Relaxed surfaces of Ta16S33 (R3m)

Miller indices refer to the conventional cell with roughly a = 13.3 Å, c = 20.7 Å. A slab's termination, or an adsorbate's site, needn't be the most stable one. Unless it was free, the lattice is the bulk crystal's, which may come from another functional.

A (0001) slab (66 S and 32 Ta atoms, net moment 3.6 μB), relaxed in r2SCAN+rVV10 with the first 48 atoms held:
98
Lattice="13.322 0 0 6.661 11.5324 0 0 0 26.0649" pbc="T T F"
S 1.625 2.813 10.601
S 11.697 2.813 10.601
S 5.022 8.697 10.606
S 8.3 8.697 10.606
S 9.928 11.51 10.605
S 16.716 11.51 10.605
S 4.974 2.849 10.747
S 8.348 2.849 10.747
S 3.325 5.749 10.681
S 9.997 5.749 10.681
S 13.322 5.711 10.691
S 11.624 8.652 10.697
S 15.02 8.652 10.697
S 13.322 11.509 10.683
S 6.661 5.772 10.751
S 13.322 0.017 12.107
S 11.577 4.735 13.974
S 15.067 4.735 13.974
S 5.019 4.769 14.05
S 8.303 4.769 14.05
S 9.905 7.622 13.968
S 16.739 7.622 13.968
S 13.322 7.663 13.958
S 11.658 10.64 13.97
S 14.986 10.64 13.97
S 3.338 1.903 14.122
S 6.661 1.928 14.055
S 9.984 1.903 14.122
S 6.661 7.653 14.116
S 13.322 1.9 14.17
S 8.327 10.543 14.158
S 18.317 10.543 14.158
Ta 13.322 5.58 15.406
Ta 11.508 8.704 15.399
Ta 15.136 8.704 15.399
Ta 6.661 0.006 15.575
Ta 5.047 2.899 15.647
Ta 8.275 2.899 15.647
Ta 3.358 5.722 15.576
Ta 6.661 5.687 15.646
Ta 9.964 5.722 15.576
Ta 8.343 8.629 15.649
Ta 18.302 8.629 15.649
Ta 9.988 11.492 15.647
Ta 16.656 11.492 15.647
Ta 11.666 2.872 15.655
Ta 14.978 2.872 15.655
Ta 6.661 11.51 15.753
S 11.646 2.962 7.47
S 14.998 2.962 7.47
S 8.407 8.573 7.477
S 18.237 8.573 7.477
S 6.661 11.514 7.462
S 10.085 11.478 7.466
S 16.559 11.478 7.466
S 5.033 2.884 7.602
S 8.289 2.884 7.602
S 6.661 5.707 7.601
S 3.328 5.754 7.633
S 9.994 5.754 7.633
S 13.322 5.779 7.563
S 11.679 8.617 7.568
S 14.965 8.617 7.568
S 13.322 11.512 7.627
Ta 1.81 1.022 8.899
Ta 11.512 1.022 8.899
Ta 6.661 9.431 8.906
Ta 4.966 0.97 9.14
Ta 8.356 0.97 9.14
Ta 3.347 3.787 9.14
Ta 9.975 3.787 9.14
Ta 13.322 3.845 9.072
Ta 5.044 6.715 9.145
Ta 8.278 6.715 9.145
Ta 10.005 9.591 9.076
Ta 16.639 9.591 9.076
Ta 6.661 3.826 9.216
Ta 11.697 6.733 9.154
Ta 14.947 6.733 9.154
Ta 13.322 9.554 9.152
S 6.661 11.521 10.177
S 13.322 7.67 16.794
S 11.685 4.846 17.108
S 14.959 4.846 17.108
S 10.058 7.659 17.106
S 16.586 7.659 17.106
S 11.694 10.492 17.102
S 14.95 10.492 17.102
S 3.339 1.901 17.186
S 6.661 1.859 17.194
S 9.983 1.901 17.186
S 4.962 4.804 17.2
S 8.36 4.804 17.2
S 6.661 7.658 17.186
S 13.322 1.924 17.256
S 8.348 10.533 17.252
S 18.297 10.533 17.252
S 13.322 7.677 18.74
